Relaxed structures from a DFT study of an adlayer of N(CH3)2 on Si-terminated tetragonal WSi2(112)

They can include metastable forms and reference structures, such as a clean host or a free molecule. Learned potentials proposed many of the starting structures, and made any amorphous part.

A slab (C6H18N3Si60W24), relaxed in rev-vdW-DF2 with the first 48 atoms held:
111
Lattice="12.8777 0 0 -3.2607 9.6582 0 0 0 25" pbc="T T F"
Si 3.079 3.092 6
Si 9.518 3.092 6
Si -0.154 6.311 6
Si 6.285 6.311 6
Si 3.051 9.531 6
Si 9.49 9.531 6
Si 5.51 2.3 6.67
Si 11.949 2.3 6.67
Si 2.276 5.519 6.67
Si 8.715 5.519 6.67
Si -0.957 8.739 6.67
Si 5.482 8.739 6.67
W 1.479 1.485 7.322
W 7.918 1.485 7.322
W 4.685 4.705 7.322
W 11.124 4.705 7.322
W 1.451 7.924 7.322
W 7.89 7.924 7.322
Si 3.887 0.671 7.973
Si 10.326 0.671 7.973
Si 0.654 3.89 7.973
Si 7.093 3.89 7.973
Si 3.86 7.109 7.973
Si 10.299 7.109 7.973
Si 3.085 3.098 8.643
Si 9.524 3.098 8.643
Si -0.148 6.317 8.643
Si 6.29 6.317 8.643
Si 3.057 9.537 8.643
Si 9.496 9.537 8.643
W 5.493 2.283 9.294
W 11.932 2.283 9.294
W 2.26 5.503 9.294
W 8.699 5.503 9.294
W -0.973 8.722 9.294
W 5.465 8.722 9.294
Si 1.462 1.468 9.946
Si 7.901 1.468 9.946
Si 4.668 4.688 9.946
Si 11.107 4.688 9.946
Si 1.435 7.907 9.946
Si 7.874 7.907 9.946
Si 3.893 0.676 10.616
Si 10.332 0.676 10.616
Si 0.66 3.896 10.616
Si 7.099 3.896 10.616
Si 3.866 7.115 10.616
Si 10.304 7.115 10.616
W 3.085 3.088 11.261
W 9.511 3.096 11.262
W -0.153 6.312 11.26
W 6.288 6.31 11.268
W 3.05 9.534 11.268
W 9.495 9.53 11.255
Si 5.5 2.308 11.872
Si 11.948 2.304 11.874
Si 2.277 5.521 11.878
Si 8.717 5.515 11.873
Si -0.956 8.738 11.871
Si 5.474 8.742 11.891
Si 7.915 1.444 12.769
Si 1.452 1.462 12.779
Si 4.665 4.672 12.775
Si 11.101 4.667 12.815
Si 1.428 7.895 12.758
Si 7.885 7.893 12.765
W 3.916 0.699 13.18
W 10.358 0.691 13.154
W 0.678 3.911 13.158
W 7.126 3.929 13.19
W 3.882 7.134 13.161
W 10.323 7.128 13.172
Si 3.067 3.049 13.879
Si 9.518 3.029 13.871
Si -0.159 6.269 13.868
Si 6.278 6.276 13.861
Si 3.06 9.451 13.887
Si 9.467 9.496 13.855
Si 5.76 2.174 14.341
Si -0.892 8.737 14.349
Si 2.407 5.481 14.364
Si 12.105 2.261 14.513
Si 8.892 5.475 14.524
Si 5.803 8.613 14.526
N -0.714 2.234 16.246
H 8.853 1.097 16.3
N 8.846 5.47 16.256
N 5.594 8.647 16.26
H 7.623 3.761 16.402
H 0.075 4.183 16.351
H 10.041 7.195 16.411
H 11.337 0.302 16.468
H 5.48 6.558 16.544
C 8.462 0.246 16.88
H 7.356 0.345 16.932
C -0.184 3.348 17.015
C 5.133 7.491 17.013
C 11.81 1.091 17.07
C 8.138 4.483 17.051
C 9.509 6.483 17.059
H 4.025 7.448 17.074
H -0.17 0.667 17.561
H 0.725 3.053 17.574
H -0.933 3.704 17.75
H 8.838 3.931 17.708
H 7.379 4.966 17.697
H 8.775 7.047 17.667
H 10.242 6.024 17.75
H 8.856 0.309 17.91
H 11.101 1.388 17.865
H 5.534 7.53 18.042

A slab (C6H18N3Si60W24), relaxed in rev-vdW-DF2 with the first 48 atoms held:
111
Lattice="12.8777 0 0 -3.2607 9.6582 0 0 0 25" pbc="T T F"
Si 3.079 3.092 6
Si 9.518 3.092 6
Si -0.154 6.311 6
Si 6.285 6.311 6
Si 3.051 9.531 6
Si 9.49 9.531 6
Si 5.51 2.3 6.67
Si 11.949 2.3 6.67
Si 2.276 5.519 6.67
Si 8.715 5.519 6.67
Si -0.957 8.739 6.67
Si 5.482 8.739 6.67
W 1.479 1.485 7.322
W 7.918 1.485 7.322
W 4.685 4.705 7.322
W 11.124 4.705 7.322
W 1.451 7.924 7.322
W 7.89 7.924 7.322
Si 3.887 0.671 7.973
Si 10.326 0.671 7.973
Si 0.654 3.89 7.973
Si 7.093 3.89 7.973
Si 3.86 7.109 7.973
Si 10.299 7.109 7.973
Si 3.085 3.098 8.643
Si 9.524 3.098 8.643
Si -0.148 6.317 8.643
Si 6.29 6.317 8.643
Si 3.057 9.537 8.643
Si 9.496 9.537 8.643
W 5.493 2.283 9.294
W 11.932 2.283 9.294
W 2.26 5.503 9.294
W 8.699 5.503 9.294
W -0.973 8.722 9.294
W 5.465 8.722 9.294
Si 1.462 1.468 9.946
Si 7.901 1.468 9.946
Si 4.668 4.688 9.946
Si 11.107 4.688 9.946
Si 1.435 7.907 9.946
Si 7.874 7.907 9.946
Si 3.893 0.676 10.616
Si 10.332 0.676 10.616
Si 0.66 3.896 10.616
Si 7.099 3.896 10.616
Si 3.866 7.115 10.616
Si 10.304 7.115 10.616
W 3.08 3.093 11.26
W 9.521 3.091 11.268
W -0.149 6.311 11.255
W 6.283 6.314 11.268
W 3.058 9.527 11.261
W 9.484 9.535 11.262
Si 5.511 2.302 11.878
Si 11.95 2.296 11.873
Si 2.277 5.519 11.871
Si 8.707 5.522 11.891
Si -0.958 8.743 11.874
Si 5.473 8.747 11.872
Si 1.456 1.447 12.815
Si 7.898 1.453 12.775
Si 4.661 4.676 12.758
Si 11.118 4.674 12.765
Si 1.424 7.901 12.779
Si 7.888 7.883 12.769
W 3.911 0.692 13.158
W 10.359 0.71 13.19
W 0.679 3.909 13.172
W 7.115 3.914 13.162
W 3.888 7.138 13.18
W 10.33 7.13 13.153
Si 3.075 3.05 13.868
Si 9.511 3.057 13.861
Si 6.293 6.232 13.887
Si -0.177 6.276 13.855
Si 3.04 9.488 13.879
Si 9.49 9.468 13.871
Si 2.341 5.517 14.349
Si 5.733 8.613 14.341
Si 5.64 2.261 14.364
Si -0.753 2.256 14.524
Si 9.036 5.394 14.526
Si -0.801 8.7 14.513
N -0.741 8.672 16.246
N 12.078 2.251 16.256
N 8.827 5.429 16.26
H 8.831 7.538 16.3
H 10.848 0.547 16.401
H 3.309 0.962 16.351
H 0.401 3.97 16.412
H 8.707 3.341 16.545
H -1.566 6.739 16.467
C 8.438 6.688 16.879
H 7.333 6.79 16.932
C 3.054 0.125 17.015
C 8.364 4.275 17.014
C 11.365 1.267 17.051
C -0.132 3.261 17.059
H 7.257 4.236 17.078
C -1.09 7.527 17.069
H -0.19 7.102 17.555
H 0.706 9.488 17.568
H 12.063 0.711 17.708
H 10.608 1.752 17.697
H 0.6 2.797 17.749
H -0.864 3.827 17.669
H 2.309 0.479 17.755
H 8.833 6.751 17.909
H -1.795 7.822 17.869
H 8.767 4.312 18.042

A slab (C6H18N3Si60W24), relaxed in rev-vdW-DF2 with the first 48 atoms held:
111
Lattice="12.8777 0 0 -3.2607 9.6582 0 0 0 25" pbc="T T F"
Si 3.079 3.092 6
Si 9.518 3.092 6
Si -0.154 6.311 6
Si 6.285 6.311 6
Si 3.051 9.531 6
Si 9.49 9.531 6
Si 5.51 2.3 6.67
Si 11.949 2.3 6.67
Si 2.276 5.519 6.67
Si 8.715 5.519 6.67
Si -0.957 8.739 6.67
Si 5.482 8.739 6.67
W 1.479 1.485 7.322
W 7.918 1.485 7.322
W 4.685 4.705 7.322
W 11.124 4.705 7.322
W 1.451 7.924 7.322
W 7.89 7.924 7.322
Si 3.887 0.671 7.973
Si 10.326 0.671 7.973
Si 0.654 3.89 7.973
Si 7.093 3.89 7.973
Si 3.86 7.109 7.973
Si 10.299 7.109 7.973
Si 3.085 3.098 8.643
Si 9.524 3.098 8.643
Si -0.148 6.317 8.643
Si 6.29 6.317 8.643
Si 3.057 9.537 8.643
Si 9.496 9.537 8.643
W 5.493 2.283 9.294
W 11.932 2.283 9.294
W 2.26 5.503 9.294
W 8.699 5.503 9.294
W -0.973 8.722 9.294
W 5.465 8.722 9.294
Si 1.462 1.468 9.946
Si 7.901 1.468 9.946
Si 4.668 4.688 9.946
Si 11.107 4.688 9.946
Si 1.435 7.907 9.946
Si 7.874 7.907 9.946
Si 3.893 0.676 10.616
Si 10.332 0.676 10.616
Si 0.66 3.896 10.616
Si 7.099 3.896 10.616
Si 3.866 7.115 10.616
Si 10.304 7.115 10.616
W 3.085 3.088 11.261
W 9.511 3.096 11.262
W -0.153 6.312 11.26
W 6.288 6.31 11.268
W 3.05 9.534 11.268
W 9.495 9.53 11.255
Si 5.5 2.308 11.872
Si 11.948 2.304 11.874
Si 2.277 5.521 11.878
Si 8.717 5.515 11.873
Si -0.956 8.738 11.871
Si 5.474 8.742 11.891
Si 7.915 1.444 12.769
Si 1.452 1.462 12.779
Si 4.665 4.672 12.775
Si 11.1 4.667 12.815
Si 1.428 7.895 12.758
Si 7.885 7.893 12.765
W 3.916 0.699 13.18
W 10.358 0.691 13.154
W 0.678 3.911 13.158
W 7.126 3.929 13.19
W 3.882 7.134 13.161
W 10.323 7.128 13.171
Si 3.067 3.049 13.879
Si 9.518 3.029 13.871
Si -0.159 6.269 13.869
Si 6.278 6.276 13.861
Si 3.06 9.451 13.887
Si 9.467 9.495 13.855
Si 5.76 2.174 14.341
Si -0.892 8.736 14.348
Si 2.407 5.481 14.364
Si 12.105 2.261 14.514
Si 8.891 5.477 14.524
Si 5.804 8.612 14.526
N -0.71 2.23 16.247
H 8.849 1.094 16.302
N 8.845 5.472 16.256
N 5.595 8.644 16.26
H 7.617 3.767 16.403
H 0.096 4.172 16.353
H 10.043 7.194 16.411
H 11.331 0.302 16.465
H 5.488 6.555 16.544
C 8.461 0.242 16.88
H 7.355 0.338 16.933
C -0.168 3.337 17.017
C 5.138 7.487 17.012
C 11.81 1.087 17.068
C 8.138 4.485 17.052
C 9.515 6.481 17.059
H 4.031 7.441 17.074
H -0.171 0.657 17.557
H 0.742 3.033 17.57
H 8.84 3.927 17.702
H 7.385 4.968 17.704
H 10.252 6.017 17.743
H 8.785 7.043 17.674
H -0.909 3.697 17.756
H 8.855 0.306 17.91
H 11.105 1.386 17.867
H 5.539 7.527 18.041

A slab (C8H24N4Si60W24), relaxed in rev-vdW-DF2 with the first 48 atoms held:
120
Lattice="12.8777 0 0 -3.2607 9.6582 0 0 0 25" pbc="T T F"
Si 3.079 3.092 6
Si 9.518 3.092 6
Si -0.154 6.311 6
Si 6.285 6.311 6
Si 3.051 9.531 6
Si 9.49 9.531 6
Si 5.51 2.3 6.67
Si 11.949 2.3 6.67
Si 2.276 5.519 6.67
Si 8.715 5.519 6.67
Si -0.957 8.739 6.67
Si 5.482 8.739 6.67
W 1.479 1.485 7.322
W 7.918 1.485 7.322
W 4.685 4.705 7.322
W 11.124 4.705 7.322
W 1.451 7.924 7.322
W 7.89 7.924 7.322
Si 3.887 0.671 7.973
Si 10.326 0.671 7.973
Si 0.654 3.89 7.973
Si 7.093 3.89 7.973
Si 3.86 7.109 7.973
Si 10.299 7.109 7.973
Si 3.085 3.098 8.643
Si 9.524 3.098 8.643
Si -0.148 6.317 8.643
Si 6.29 6.317 8.643
Si 3.057 9.537 8.643
Si 9.496 9.537 8.643
W 5.493 2.283 9.294
W 11.932 2.283 9.294
W 2.26 5.503 9.294
W 8.699 5.503 9.294
W -0.973 8.722 9.294
W 5.465 8.722 9.294
Si 1.462 1.468 9.946
Si 7.901 1.468 9.946
Si 4.668 4.688 9.946
Si 11.107 4.688 9.946
Si 1.435 7.907 9.946
Si 7.874 7.907 9.946
Si 3.893 0.676 10.616
Si 10.332 0.676 10.616
Si 0.66 3.896 10.616
Si 7.099 3.896 10.616
Si 3.866 7.115 10.616
Si 10.304 7.115 10.616
W 3.082 3.095 11.258
W 9.516 3.097 11.265
W -0.15 6.311 11.251
W 6.286 6.314 11.269
W 3.055 9.531 11.258
W 9.495 9.534 11.257
Si 5.51 2.308 11.875
Si 11.948 2.299 11.879
Si 2.28 5.517 11.876
Si 8.711 5.522 11.887
Si -0.96 8.741 11.876
Si 5.475 8.746 11.89
Si 7.906 1.448 12.787
Si 1.46 1.454 12.798
Si 4.666 4.68 12.77
Si 11.11 4.668 12.78
Si 1.422 7.901 12.762
Si 7.882 7.89 12.782
W 3.91 0.692 13.155
W 10.355 0.691 13.159
W 0.679 3.911 13.165
W 7.12 3.921 13.174
W 3.881 7.136 13.162
W 10.331 7.125 13.154
Si -0.175 6.269 13.843
Si 9.523 3.039 13.869
Si 3.07 3.051 13.867
Si 6.286 6.27 13.873
Si 3.037 9.464 13.876
Si 9.482 9.459 13.859
Si 5.671 2.229 14.348
Si 2.332 5.542 14.354
Si -0.73 2.212 14.517
Si 8.972 5.434 14.525
Si 5.733 8.644 14.521
Si -0.781 8.675 14.509
N -0.671 8.627 16.247
H 9.05 1.124 16.318
N -0.658 2.176 16.252
N 8.801 5.473 16.259
N 5.472 8.701 16.25
H 3.203 0.981 16.36
H 0.131 4.123 16.36
H 9.264 7.526 16.355
H 11.407 0.24 16.466
H 8.239 3.453 16.482
H -1.294 6.622 16.48
H 5.01 6.656 16.503
C 8.52 0.339 16.877
H 7.44 0.605 16.902
C 8.735 6.76 16.94
C 3.142 0.087 16.996
C -0.123 3.285 17.024
C 8.162 4.41 17.016
C -0.788 7.419 17.045
C 4.798 7.631 16.967
H 3.695 7.766 16.971
C 11.902 1.016 17.067
H 7.687 7.096 17.073
H 7.084 4.613 17.185
H 0.21 7.048 17.357
H 0.9 9.521 17.372
H -0.058 0.581 17.512
H 0.793 2.988 17.572
H -0.865 3.638 17.767
H 2.503 0.319 17.869
H 8.891 0.332 17.918
H 11.225 1.294 17.896
H 9.204 6.691 17.939
H 8.649 4.301 18.003
H -1.375 7.614 17.962
H 5.145 7.602 18.015

A slab (C8H24N4Si60W24), relaxed in rev-vdW-DF2 with the first 48 atoms held:
120
Lattice="12.8777 0 0 -3.2607 9.6582 0 0 0 25" pbc="T T F"
Si 3.079 3.092 6
Si 9.518 3.092 6
Si -0.154 6.311 6
Si 6.285 6.311 6
Si 3.051 9.531 6
Si 9.49 9.531 6
Si 5.51 2.3 6.67
Si 11.949 2.3 6.67
Si 2.276 5.519 6.67
Si 8.715 5.519 6.67
Si -0.957 8.739 6.67
Si 5.482 8.739 6.67
W 1.479 1.485 7.322
W 7.918 1.485 7.322
W 4.685 4.705 7.322
W 11.124 4.705 7.322
W 1.451 7.924 7.322
W 7.89 7.924 7.322
Si 3.887 0.671 7.973
Si 10.326 0.671 7.973
Si 0.654 3.89 7.973
Si 7.093 3.89 7.973
Si 3.86 7.109 7.973
Si 10.299 7.109 7.973
Si 3.085 3.098 8.643
Si 9.524 3.098 8.643
Si -0.148 6.317 8.643
Si 6.29 6.317 8.643
Si 3.057 9.537 8.643
Si 9.496 9.537 8.643
W 5.493 2.283 9.294
W 11.932 2.283 9.294
W 2.26 5.503 9.294
W 8.699 5.503 9.294
W -0.973 8.722 9.294
W 5.465 8.722 9.294
Si 1.462 1.468 9.946
Si 7.901 1.468 9.946
Si 4.668 4.688 9.946
Si 11.107 4.688 9.946
Si 1.435 7.907 9.946
Si 7.874 7.907 9.946
Si 3.893 0.676 10.616
Si 10.332 0.676 10.616
Si 0.66 3.896 10.616
Si 7.099 3.896 10.616
Si 3.866 7.115 10.616
Si 10.304 7.115 10.616
W 3.082 3.095 11.259
W 9.516 3.097 11.265
W -0.15 6.311 11.251
W 6.285 6.314 11.269
W 3.055 9.531 11.258
W 9.495 9.534 11.256
Si 5.51 2.308 11.875
Si 11.948 2.299 11.879
Si 2.28 5.517 11.876
Si 8.711 5.522 11.888
Si -0.96 8.741 11.876
Si 5.475 8.746 11.89
Si 7.906 1.448 12.786
Si 1.46 1.454 12.797
Si 4.666 4.68 12.771
Si 11.11 4.668 12.778
Si 1.422 7.9 12.762
Si 7.882 7.89 12.784
W 3.91 0.691 13.156
W 10.355 0.692 13.159
W 0.679 3.911 13.165
W 7.12 3.92 13.173
W 3.881 7.137 13.162
W 10.331 7.125 13.154
Si -0.176 6.269 13.844
Si 9.524 3.039 13.868
Si 3.07 3.051 13.868
Si 6.286 6.271 13.874
Si 3.036 9.464 13.875
Si 9.482 9.458 13.858
Si 5.672 2.229 14.348
Si 2.33 5.544 14.353
Si -0.727 2.209 14.517
Si 8.976 5.429 14.526
Si 5.727 8.649 14.521
Si -0.782 8.678 14.51
N -0.67 8.627 16.246
N 5.463 8.711 16.25
H 9.089 1.126 16.321
N -0.647 2.168 16.252
N 8.8 5.467 16.26
H 9.212 7.531 16.348
H 3.261 0.963 16.36
H 0.138 4.117 16.363
H 11.426 0.229 16.465
H 8.277 3.437 16.484
H -1.343 6.638 16.477
H 4.956 6.677 16.499
C 8.54 0.352 16.879
H 7.467 0.642 16.904
C 8.699 6.755 16.934
C 3.17 0.072 16.997
C -0.104 3.273 17.024
C 8.177 4.394 17.015
C -0.826 7.424 17.047
C 4.765 7.654 16.964
H 3.665 7.814 16.967
C 11.929 1.002 17.064
H 7.642 7.066 17.059
H 7.093 4.576 17.175
H 0.159 7.032 17.371
H 0.919 9.476 17.38
H -0.024 0.566 17.491
H 0.821 2.974 17.556
H -0.836 3.618 17.78
H 2.533 0.324 17.866
H 8.911 0.335 17.92
H 11.263 1.272 17.905
H 9.162 6.703 17.936
H 8.657 4.298 18.006
H -1.42 7.636 17.955
H 5.109 7.617 18.013

A slab (C8H24N4Si60W24), relaxed in rev-vdW-DF2 with the first 48 atoms held:
120
Lattice="12.8777 0 0 -3.2607 9.6582 0 0 0 25" pbc="T T F"
Si 3.079 3.092 6
Si 9.518 3.092 6
Si -0.154 6.311 6
Si 6.285 6.311 6
Si 3.051 9.531 6
Si 9.49 9.531 6
Si 5.51 2.3 6.67
Si 11.949 2.3 6.67
Si 2.276 5.519 6.67
Si 8.715 5.519 6.67
Si -0.957 8.739 6.67
Si 5.482 8.739 6.67
W 1.479 1.485 7.322
W 7.918 1.485 7.322
W 4.685 4.705 7.322
W 11.124 4.705 7.322
W 1.451 7.924 7.322
W 7.89 7.924 7.322
Si 3.887 0.671 7.973
Si 10.326 0.671 7.973
Si 0.654 3.89 7.973
Si 7.093 3.89 7.973
Si 3.86 7.109 7.973
Si 10.299 7.109 7.973
Si 3.085 3.098 8.643
Si 9.524 3.098 8.643
Si -0.148 6.317 8.643
Si 6.29 6.317 8.643
Si 3.057 9.537 8.643
Si 9.496 9.537 8.643
W 5.493 2.283 9.294
W 11.932 2.283 9.294
W 2.26 5.503 9.294
W 8.699 5.503 9.294
W -0.973 8.722 9.294
W 5.465 8.722 9.294
Si 1.462 1.468 9.946
Si 7.901 1.468 9.946
Si 4.668 4.688 9.946
Si 11.107 4.688 9.946
Si 1.435 7.907 9.946
Si 7.874 7.907 9.946
Si 3.893 0.676 10.616
Si 10.332 0.676 10.616
Si 0.66 3.896 10.616
Si 7.099 3.896 10.616
Si 3.866 7.115 10.616
Si 10.304 7.115 10.616
W 3.085 3.094 11.268
W 9.524 3.094 11.268
W -0.154 6.317 11.254
W 6.285 6.317 11.254
W 3.048 9.534 11.26
W 9.487 9.534 11.26
Si 5.514 2.291 11.89
Si 11.953 2.291 11.89
Si 2.274 5.521 11.877
Si 8.712 5.521 11.877
Si -0.952 8.742 11.87
Si 5.487 8.742 11.87
Si 1.435 1.472 12.785
Si 7.874 1.472 12.784
Si 4.656 4.696 12.774
Si 11.094 4.696 12.773
Si 1.426 7.903 12.773
Si 7.865 7.903 12.774
W 3.908 0.696 13.17
W 10.347 0.696 13.17
W 0.675 3.919 13.157
W 7.114 3.919 13.158
W 3.883 7.132 13.16
W 10.322 7.132 13.16
Si -0.199 6.298 13.848
Si 6.24 6.297 13.85
Si 3.022 3.089 13.868
Si 9.46 3.088 13.867
Si 2.986 9.529 13.878
Si 9.425 9.529 13.879
Si -1.018 8.876 14.337
Si 5.421 8.875 14.337
Si 5.398 2.577 14.522
Si 11.834 2.582 14.522
Si 2.217 5.698 14.513
Si 8.662 5.691 14.514
N 2.177 5.771 16.247
N 8.625 5.758 16.248
N 5.44 2.367 16.259
N 11.875 2.38 16.259
H 1.095 2.529 16.303
H 7.54 2.485 16.297
H 4.126 6.557 16.354
H 10.554 6.592 16.354
H 3.365 2.132 16.544
H 9.803 2.121 16.54
H 6.703 4.909 16.465
H 0.237 4.963 16.465
H 6.881 0.936 16.906
H 0.457 0.975 16.92
C 6.717 2.036 16.873
C 0.277 2.071 16.879
H 4.332 0.719 17.045
C 4.315 1.829 17.006
C 10.755 1.835 17.008
C 3.281 6.322 17.015
C 9.719 6.327 17.017
H 10.787 0.725 17.058
C 7.477 5.408 17.066
C 1.018 5.454 17.064
H 7.034 6.311 17.53
H 0.59 6.372 17.514
H 2.982 7.252 17.539
H 9.399 7.241 17.555
H 3.625 5.597 17.778
H 10.086 5.601 17.768
H 6.761 2.417 17.909
H 0.311 2.46 17.913
H 7.774 4.723 17.882
H 1.296 4.774 17.89
H 4.335 2.211 18.043
H 10.766 2.227 18.041

A slab (C8H24N4Si60W24), relaxed in rev-vdW-DF2 with the first 48 atoms held:
120
Lattice="12.8777 0 0 -3.2607 9.6582 0 0 0 25" pbc="T T F"
Si 3.079 3.092 6
Si 9.518 3.092 6
Si -0.154 6.311 6
Si 6.285 6.311 6
Si 3.051 9.531 6
Si 9.49 9.531 6
Si 5.51 2.3 6.67
Si 11.949 2.3 6.67
Si 2.276 5.519 6.67
Si 8.715 5.519 6.67
Si -0.957 8.739 6.67
Si 5.482 8.739 6.67
W 1.479 1.485 7.322
W 7.918 1.485 7.322
W 4.685 4.705 7.322
W 11.124 4.705 7.322
W 1.451 7.924 7.322
W 7.89 7.924 7.322
Si 3.887 0.671 7.973
Si 10.326 0.671 7.973
Si 0.654 3.89 7.973
Si 7.093 3.89 7.973
Si 3.86 7.109 7.973
Si 10.299 7.109 7.973
Si 3.085 3.098 8.643
Si 9.524 3.098 8.643
Si -0.148 6.317 8.643
Si 6.29 6.317 8.643
Si 3.057 9.537 8.643
Si 9.496 9.537 8.643
W 5.493 2.283 9.294
W 11.932 2.283 9.294
W 2.26 5.503 9.294
W 8.699 5.503 9.294
W -0.973 8.722 9.294
W 5.465 8.722 9.294
Si 1.462 1.468 9.946
Si 7.901 1.468 9.946
Si 4.668 4.688 9.946
Si 11.107 4.688 9.946
Si 1.435 7.907 9.946
Si 7.874 7.907 9.946
Si 3.893 0.676 10.616
Si 10.332 0.676 10.616
Si 0.66 3.896 10.616
Si 7.099 3.896 10.616
Si 3.866 7.115 10.616
Si 10.304 7.115 10.616
W 3.079 3.098 11.255
W 9.518 3.098 11.255
W -0.158 6.314 11.26
W 6.281 6.314 11.26
W 3.058 9.533 11.267
W 9.497 9.533 11.267
Si 5.506 2.304 11.876
Si 11.944 2.304 11.876
Si 2.282 5.522 11.87
Si 8.721 5.522 11.87
Si -0.952 8.728 11.891
Si 5.487 8.728 11.892
Si 1.452 1.478 12.767
Si 7.891 1.478 12.767
Si 4.658 4.682 12.781
Si 11.097 4.682 12.781
Si 1.406 7.91 12.781
Si 7.844 7.91 12.781
W 3.912 0.7 13.158
W 10.35 0.7 13.158
W 0.678 3.912 13.161
W 7.117 3.912 13.16
W 3.878 7.134 13.169
W 10.317 7.134 13.169
Si 3.036 3.076 13.855
Si 9.475 3.077 13.855
Si -0.222 6.312 13.879
Si 6.216 6.312 13.879
Si 2.992 9.521 13.863
Si 9.43 9.521 13.862
Si 2.21 5.663 14.337
Si 8.649 5.663 14.337
Si 5.475 2.455 14.513
Si 11.913 2.455 14.513
Si -1.091 9.049 14.523
Si 5.349 9.048 14.523
N 5.455 2.493 16.247
N 11.892 2.493 16.247
H 1.023 8.618 16.27
H 7.463 8.61 16.268
N -1.067 8.868 16.265
N 5.374 8.866 16.265
H 0.88 3.459 16.357
H 7.325 3.452 16.355
H 3.594 1.516 16.457
H 10.033 1.511 16.455
H 3.303 9.056 16.604
H 9.74 9.055 16.603
H 0.116 7.22 16.919
H 6.553 7.214 16.918
C 0.144 8.331 16.866
C 6.583 8.325 16.866
C 0.075 3.115 17.021
C 6.519 3.112 17.02
C -2.26 8.548 17.03
C 4.18 8.547 17.031
C 4.353 2.024 17.068
C 10.79 2.021 17.067
H -2.469 7.457 17.053
H 3.97 7.456 17.054
H 3.869 2.869 17.597
H 10.303 2.865 17.596
H -0.303 3.986 17.591
H 6.144 3.986 17.589
H 0.504 2.394 17.745
H 6.945 2.391 17.745
H 4.712 1.312 17.835
H 11.151 1.309 17.834
H 0.272 8.717 17.894
H 6.714 8.71 17.893
H -2.14 8.898 18.072
H 4.301 8.897 18.073

A slab (C10H30N5Si60W24), relaxed in rev-vdW-DF2 with the first 48 atoms held:
129
Lattice="12.8777 0 0 -3.2607 9.6582 0 0 0 25" pbc="T T F"
Si 3.079 3.092 6
Si 9.518 3.092 6
Si -0.154 6.311 6
Si 6.285 6.311 6
Si 3.051 9.531 6
Si 9.49 9.531 6
Si 5.51 2.3 6.67
Si 11.949 2.3 6.67
Si 2.276 5.519 6.67
Si 8.715 5.519 6.67
Si -0.957 8.739 6.67
Si 5.482 8.739 6.67
W 1.479 1.485 7.322
W 7.918 1.485 7.322
W 4.685 4.705 7.322
W 11.124 4.705 7.322
W 1.451 7.924 7.322
W 7.89 7.924 7.322
Si 3.887 0.671 7.973
Si 10.326 0.671 7.973
Si 0.654 3.89 7.973
Si 7.093 3.89 7.973
Si 3.86 7.109 7.973
Si 10.299 7.109 7.973
Si 3.085 3.098 8.643
Si 9.524 3.098 8.643
Si -0.148 6.317 8.643
Si 6.29 6.317 8.643
Si 3.057 9.537 8.643
Si 9.496 9.537 8.643
W 5.493 2.283 9.294
W 11.932 2.283 9.294
W 2.26 5.503 9.294
W 8.699 5.503 9.294
W -0.973 8.722 9.294
W 5.465 8.722 9.294
Si 1.462 1.468 9.946
Si 7.901 1.468 9.946
Si 4.668 4.688 9.946
Si 11.107 4.688 9.946
Si 1.435 7.907 9.946
Si 7.874 7.907 9.946
Si 3.893 0.676 10.616
Si 10.332 0.676 10.616
Si 0.66 3.896 10.616
Si 7.099 3.896 10.616
Si 3.866 7.115 10.616
Si 10.304 7.115 10.616
W 3.05 9.536 11.246
W 3.085 3.095 11.255
W 9.517 3.1 11.272
W -0.15 6.316 11.262
W 6.289 6.31 11.255
W 9.496 9.536 11.266
Si 5.514 2.302 11.868
Si 11.943 2.304 11.891
Si 2.283 5.511 11.88
Si 8.707 5.529 11.888
Si -0.966 8.739 11.88
Si 5.493 8.741 11.877
Si 1.461 1.459 12.769
Si 7.895 1.463 12.78
Si 4.646 4.688 12.78
Si 11.111 4.68 12.787
Si 1.427 7.899 12.759
Si 7.858 7.889 12.827
W 10.336 0.683 13.149
W 0.68 3.909 13.146
W 3.882 7.144 13.137
W 3.909 0.689 13.161
W 7.113 3.918 13.168
W 10.33 7.133 13.168
Si 3.009 9.5 13.832
Si 3.015 3.066 13.873
Si 9.524 3.051 13.877
Si -0.167 6.256 13.865
Si 6.236 6.283 13.865
Si 9.457 9.486 13.865
Si 5.507 2.372 14.332
Si -0.724 2.213 14.529
Si 8.861 5.499 14.519
Si 2.301 5.669 14.492
Si -0.802 8.702 14.514
Si 5.438 8.883 14.512
N 2.443 5.477 16.227
H 4.528 5.819 16.216
N -0.7 8.646 16.249
N 5.257 9.016 16.237
N 12.117 2.22 16.282
N 8.614 5.538 16.256
H 8.777 7.644 16.298
H 10.248 0.539 16.389
H 3.758 0.715 16.363
H 11.025 4.029 16.378
H 3.412 7.992 16.381
H 0.461 0.514 16.509
H 8.208 3.48 16.498
H 0.437 4.944 16.531
H -1.809 6.863 16.455
H 4.045 4.193 16.784
C 3.768 5.27 16.793
C 8.3 6.827 16.861
H 7.205 7.013 16.862
C 9.421 0.18 17.017
C 11.365 3.21 17.03
H 1.605 3.676 16.987
C 7.963 4.446 16.962
H 6.857 4.549 16.954
C 1.423 4.772 16.978
C 4.083 8.615 16.99
C 0.114 9.575 17.014
C -0.083 1.251 17.119
C -1.246 7.58 17.069
H 3.518 9.506 17.332
H 8.891 1.062 17.432
H 10.469 2.764 17.506
H 0.977 9.056 17.476
H -0.433 7.036 17.589
H 2.783 0.379 17.827
H 12.087 0.706 17.776
H 0.657 1.749 17.778
H -0.897 3.648 17.838
H 3.799 5.619 17.84
H -1.925 7.985 17.844
H 8.657 6.862 17.907
H 4.371 8.038 17.888
H 6.577 9.27 17.873
H 8.298 4.426 18.015
H 1.406 5.128 18.025
